Relaxed point defects in GeSi11C12 (P31m)

Each is one defect in a periodic cell, named by the atoms that it adds and removes. Nearby atoms may have rearranged, and its site needn't be the most stable one. Unless it was free, the lattice is the bulk crystal's, which may come from another functional.

B in place of one C atom (BC95Ge8Si88, charge -1), relaxed in r2SCAN+rVV10:
192
Lattice="-8.0185 -4.6295 -10.1116 -8.0185 -4.6295 10.1116 -13.3642 4.6295 0" pbc="T T T"
Ge -8.019 -4.629 -10.107
C -16.028 -3.092 -8.222
C -10.721 -3.066 -8.219
C -18.679 -1.557 -8.219
C -13.374 -1.538 -8.221
B -8.019 -4.629 -8.15
Si -11.568 -4.63 -7.575
Si -14.257 -3.083 -7.573
Si -8.927 -3.057 -7.567
Si -16.924 -1.555 -7.574
Si -11.597 -1.544 -7.574
Si -19.569 0 -7.566
C -16.925 -4.628 -5.679
C -11.575 -4.63 -5.676
C -19.605 -3.079 -5.676
C -14.255 -3.084 -5.678
C -8.923 -3.064 -5.656
C -22.287 -1.565 -5.656
C -16.925 -1.548 -5.677
C -11.588 -1.543 -5.678
C -19.576 0 -5.656
C -14.25 0.001 -5.679
C -16.926 1.549 -5.678
Si -18.713 -4.624 -5.057
Si -13.358 -4.63 -5.056
Si -8.019 -4.629 -5.08
Si -21.388 -3.087 -5.055
Si -16.035 -3.086 -5.059
Si -10.69 -3.082 -5.055
Si -24.054 -1.547 -5.055
Si -18.707 -1.539 -5.055
Si -13.364 -1.543 -5.059
Si -8.023 -1.542 -5.055
Si -16.036 0.001 -5.058
Si -18.707 1.539 -5.055
C -13.362 -7.715 -3.182
C -16.039 -6.169 -3.184
C -10.693 -6.173 -3.173
C -18.711 -4.628 -3.154
C -13.364 -4.63 -3.154
C -8.019 -4.629 -3.161
C -21.382 -3.089 -3.173
C -16.037 -3.085 -3.178
C -10.694 -3.085 -3.173
C -5.344 -3.085 -3.173
C -18.708 -1.545 -3.173
C -13.365 -1.543 -3.179
C -8.018 -1.54 -3.173
C -2.675 -1.545 -3.182
C -16.038 0.001 -3.156
C -10.692 0.001 -3.157
C -13.366 1.542 -3.184
Si -15.138 -7.701 -2.546
Si -17.813 -6.183 -2.544
Si -12.467 -6.184 -2.54
Si -20.504 -4.629 -2.542
Si -15.158 -4.629 -2.544
Si -9.81 -4.629 -2.546
Si -23.159 -3.076 -2.541
Si -17.813 -3.076 -2.542
Si -12.467 -3.076 -2.542
Si -7.123 -3.077 -2.546
Si -20.487 -1.552 -2.545
Si -15.14 -1.552 -2.544
Si -9.795 -1.552 -2.542
Si -4.449 -1.554 -2.54
Si -17.831 0.001 -2.541
Si -12.486 0.001 -2.544
Si -7.139 0 -2.542
Si -15.14 1.556 -2.543
C -15.106 -7.646 -0.679
C -23.133 -6.231 -0.657
C -17.784 -6.233 -0.657
C -12.436 -6.232 -0.655
C -25.907 -4.629 -0.657
C -20.559 -4.631 -0.654
C -15.214 -4.626 -0.657
C -9.866 -4.629 -0.656
C -23.13 -3.028 -0.653
C -17.785 -3.029 -0.654
C -12.44 -3.03 -0.656
C -7.095 -3.029 -0.656
C -20.458 -1.602 -0.655
C -15.112 -1.6 -0.657
C -9.767 -1.601 -0.655
C -4.422 -1.605 -0.655
C -17.887 -0.001 -0.653
C -12.542 -0.003 -0.658
C -7.193 -0.001 -0.656
C -1.862 0 -0.679
C -15.112 1.603 -0.656
C -9.764 1.601 -0.658
C -12.434 3.017 -0.68
Si -18.707 -7.721 -0.004
Si -13.372 -7.715 -0.003
Si -21.385 -6.173 -0.008
Si -16.033 -6.177 -0.004
Si -10.69 -6.171 -0.007
Ge -24.061 -4.63 0.001
Ge -18.708 -4.634 0.002
Ge -13.365 -4.633 0.002
Ge -8.018 -4.629 -0.001
Si -21.382 -3.087 -0.008
Si -16.036 -3.084 -0.008
Si -10.691 -3.087 -0.009
Si -5.347 -3.086 -0.007
Si -18.71 -1.544 -0.008
Si -13.363 -1.545 -0.008
Si -8.018 -1.543 -0.009
Si -2.67 -1.536 -0.003
Ge -16.035 0.004 0.001
Ge -10.693 0.003 0.001
Ge -5.342 0 0.002
Si -13.361 1.549 -0.004
Si -8.018 1.542 -0.008
Si -10.698 3.086 -0.004
C -10.681 -6.167 1.892
C -16.04 -6.137 1.893
C -26.698 -3.072 1.893
C -21.383 -3.084 1.892
C -16.036 -3.075 1.891
C -10.69 -3.086 1.891
C -5.356 -3.092 1.892
C -13.364 -1.554 1.89
C -18.712 -1.542 1.892
C -8.019 -1.544 1.89
C -13.367 1.509 1.893
C -16.065 3.067 1.893
C -24.053 -4.627 1.968
C -18.712 -4.625 1.969
C -13.363 -4.631 1.969
C -8.019 -4.629 1.967
C -16.04 -0.001 1.968
C -10.691 -0.001 1.968
C -5.345 -0.002 1.969
Si -14.262 -6.185 2.537
Si -22.271 -4.628 2.539
Si -16.92 -4.617 2.538
Si -11.576 -4.63 2.54
Si -24.944 -3.073 2.538
Si -19.604 -3.08 2.539
Si -14.257 -3.084 2.539
Si -8.913 -3.08 2.54
Si -22.275 -1.545 2.54
Si -16.93 -1.545 2.539
Si -11.586 -1.548 2.539
Si -6.24 -1.549 2.539
Si -19.598 0 2.54
Si -14.247 -0.01 2.538
Si -8.904 0.001 2.539
Si -16.941 1.548 2.538
Si -11.59 1.556 2.537
Si -14.272 3.059 2.546
C -14.259 -6.18 4.436
C -16.925 -4.624 4.434
C -11.579 -4.629 4.433
C -19.605 -3.079 4.432
C -14.257 -3.085 4.434
C -8.913 -3.081 4.432
C -22.276 -1.544 4.432
C -16.932 -1.548 4.432
C -11.585 -1.545 4.433
C -6.239 -1.546 4.433
C -19.599 0.001 4.432
C -14.253 -0.005 4.434
C -16.935 1.544 4.433
Si -10.692 -6.173 5.053
Si -18.711 -4.628 5.053
Si -13.367 -4.635 5.056
Si -8.02 -4.628 5.058
Si -21.384 -3.085 5.052
Si -16.037 -3.086 5.052
Si -10.693 -3.085 5.052
Si -5.346 -3.086 5.053
Si -18.711 -1.541 5.052
Si -13.366 -1.544 5.052
Si -8.019 -1.541 5.052
Si -16.039 0 5.054
C -16.036 -3.086 6.933
C -10.694 -3.082 6.928
C -18.708 -1.542 6.927
C -13.365 -1.542 6.933
C -13.364 -4.63 6.957
C -8.02 -4.628 6.952
C -16.037 0.001 6.956
Si -9.817 -4.628 7.566
Si -17.813 -3.074 7.568
Si -12.468 -3.076 7.568
Si -20.485 -1.556 7.565
Si -15.142 -1.552 7.567
Si -17.833 0.001 7.568
C -12.442 -3.026 9.454

B in place of one C atom (BC95Ge8Si88, atomic moments summing to 0.6 μB), loosely relaxed in r2SCAN+rVV10:
192
Lattice="-8.0185 -4.6295 -10.1116 -8.0185 -4.6295 10.1116 -13.3642 4.6295 0" pbc="T T T"
B -8.007 -4.592 -8.172
C -16.027 -3.094 -8.221
C -10.727 -3.062 -8.218
C -18.675 -1.567 -8.22
C -13.375 -1.536 -8.22
Si -11.578 -4.62 -7.568
Si -14.256 -3.081 -7.572
Si -8.958 -3.045 -7.551
Si -16.916 -1.561 -7.571
Si -11.603 -1.537 -7.57
Si -19.545 -0.034 -7.547
C -16.925 -4.629 -5.68
C -11.579 -4.625 -5.674
C -19.601 -3.084 -5.675
C -14.257 -3.082 -5.677
C -8.928 -3.064 -5.653
C -22.282 -1.56 -5.665
C -16.926 -1.55 -5.676
C -11.591 -1.541 -5.675
C -19.576 -0.007 -5.652
C -14.255 0.001 -5.679
C -16.929 1.547 -5.678
Si -10.698 -6.169 -5.052
Si -13.366 -4.628 -5.055
Si -8.018 -4.621 -5.065
Si -21.378 -3.092 -5.05
Si -16.036 -3.088 -5.056
Si -5.343 -3.085 -5.051
Si -13.368 -1.541 -5.057
Si -8.024 -1.537 -5.051
Si -16.039 -0.001 -5.054
Si -10.695 0.004 -5.054
Si -10.698 -3.078 -5.047
Si -18.703 -1.548 -5.045
C -13.362 -7.715 -3.185
C -16.041 -6.169 -3.185
C -10.694 -6.171 -3.176
C -18.71 -4.63 -3.154
C -13.368 -4.629 -3.155
C -8.02 -4.628 -3.159
C -21.382 -3.087 -3.174
C -16.038 -3.087 -3.177
C -10.699 -3.084 -3.171
C -5.346 -3.084 -3.173
C -18.708 -1.547 -3.169
C -13.368 -1.544 -3.177
C -8.02 -1.539 -3.172
C -2.675 -1.545 -3.185
C -16.039 0 -3.153
C -10.694 0.001 -3.154
C -13.367 1.541 -3.185
Si -17.814 -6.184 -2.545
Si -12.471 -6.182 -2.544
Si -20.503 -4.63 -2.541
Si -15.161 -4.63 -2.543
Si -9.814 -4.627 -2.544
Si -23.16 -3.075 -2.543
Si -17.813 -3.078 -2.539
Si -12.473 -3.076 -2.54
Si -7.123 -3.074 -2.545
Si -20.486 -1.552 -2.543
Si -15.142 -1.553 -2.543
Si -9.797 -1.552 -2.542
Si -4.449 -1.552 -2.544
Si -17.831 0 -2.541
Si -12.488 0 -2.545
Si -7.138 0.002 -2.542
Si -15.141 1.556 -2.547
C -15.107 -7.644 -0.683
C -23.132 -6.231 -0.657
C -17.786 -6.232 -0.657
C -12.44 -6.232 -0.657
C -25.907 -4.631 -0.657
C -20.559 -4.629 -0.655
C -15.215 -4.628 -0.656
C -9.868 -4.63 -0.657
C -23.131 -3.028 -0.657
C -17.785 -3.029 -0.653
C -12.442 -3.03 -0.654
C -7.094 -3.028 -0.657
C -20.458 -1.602 -0.656
C -15.113 -1.601 -0.655
C -9.766 -1.604 -0.655
C -4.421 -1.602 -0.656
C -17.885 0 -0.655
C -12.541 -0.003 -0.657
C -7.194 -0.001 -0.656
C -1.865 0.003 -0.684
C -15.111 1.603 -0.658
C -9.764 1.598 -0.658
C -12.432 3.016 -0.684
Si -18.711 -7.717 -0.008
Si -13.37 -7.72 -0.01
Si -21.385 -6.171 -0.007
Si -16.039 -6.177 -0.006
Si -10.692 -6.174 -0.01
Ge -24.058 -4.63 -0.001
Ge -18.709 -4.631 0.003
Ge -13.367 -4.632 0.002
Ge -8.018 -4.63 -0.002
Si -21.383 -3.086 -0.008
Si -16.038 -3.086 -0.006
Si -10.693 -3.088 -0.008
Si -5.345 -3.087 -0.01
Si -18.71 -1.543 -0.009
Si -13.365 -1.545 -0.008
Si -8.018 -1.544 -0.008
Si -2.669 -1.538 -0.015
Ge -16.035 0.002 -0.002
Ge -10.691 -0.002 -0.001
Ge -5.344 0.001 -0.001
Si -13.361 1.546 -0.015
Si -8.017 1.541 -0.009
Si -10.693 3.082 -0.011
C -13.351 -7.709 1.89
C -10.69 -6.169 1.888
C -16.041 -6.142 1.891
C -21.384 -3.084 1.89
C -16.038 -3.076 1.891
C -10.692 -3.088 1.89
C -5.347 -3.084 1.889
C -13.363 -1.551 1.89
C -18.71 -1.54 1.89
C -8.018 -1.545 1.89
C -2.68 -1.54 1.889
C -13.356 1.524 1.888
C -24.056 -4.631 1.967
C -18.715 -4.623 1.969
C -13.367 -4.634 1.968
C -8.019 -4.628 1.964
C -16.034 0.004 1.966
C -10.688 -0.007 1.967
C -5.345 -0.001 1.968
Si -14.268 -6.186 2.544
Si -22.271 -4.627 2.54
Si -16.928 -4.615 2.544
Si -11.579 -4.63 2.54
Si -24.942 -3.082 2.543
Si -19.607 -3.076 2.541
Si -14.262 -3.086 2.542
Si -8.914 -3.08 2.539
Si -11.585 -1.551 2.54
Si -22.276 -1.549 2.54
Si -16.933 -1.544 2.541
Si -6.241 -1.547 2.54
Si -19.595 -0.001 2.54
Si -14.248 -0.015 2.543
Si -8.901 -0.003 2.539
Si -16.935 1.544 2.543
Si -11.577 1.542 2.543
Si -14.274 3.029 2.566
C -14.263 -6.179 4.437
C -16.927 -4.623 4.435
C -11.58 -4.629 4.432
C -19.605 -3.079 4.433
C -14.259 -3.083 4.434
C -8.913 -3.082 4.43
C -22.277 -1.546 4.43
C -16.929 -1.543 4.432
C -11.586 -1.546 4.431
C -6.24 -1.546 4.432
C -19.596 0.001 4.43
C -14.251 -0.002 4.433
C -16.93 1.548 4.433
Si -10.693 -3.085 5.049
Si -10.692 -6.172 5.05
Si -13.366 -4.631 5.055
Si -8.02 -4.628 5.052
Si -21.385 -3.086 5.051
Si -16.038 -3.084 5.055
Si -5.348 -3.085 5.051
Si -18.709 -1.542 5.051
Si -13.363 -1.545 5.054
Si -8.021 -1.542 5.05
Si -16.037 0.001 5.058
Si -10.69 -0.001 5.058
C -8.02 -4.629 6.946
C -16.037 -3.085 6.933
C -10.694 -3.082 6.925
C -18.707 -1.542 6.926
C -13.365 -1.542 6.933
C -13.364 -4.629 6.956
C -16.038 0.002 6.957
Si -9.818 -4.627 7.556
Si -17.813 -3.075 7.567
Si -12.468 -3.075 7.567
Si -7.122 -3.072 7.556
Si -20.484 -1.557 7.557
Si -15.141 -1.552 7.568
Si -17.833 0 7.566
C -12.443 -3.026 9.454
Ge -21.386 -0.006 10.089
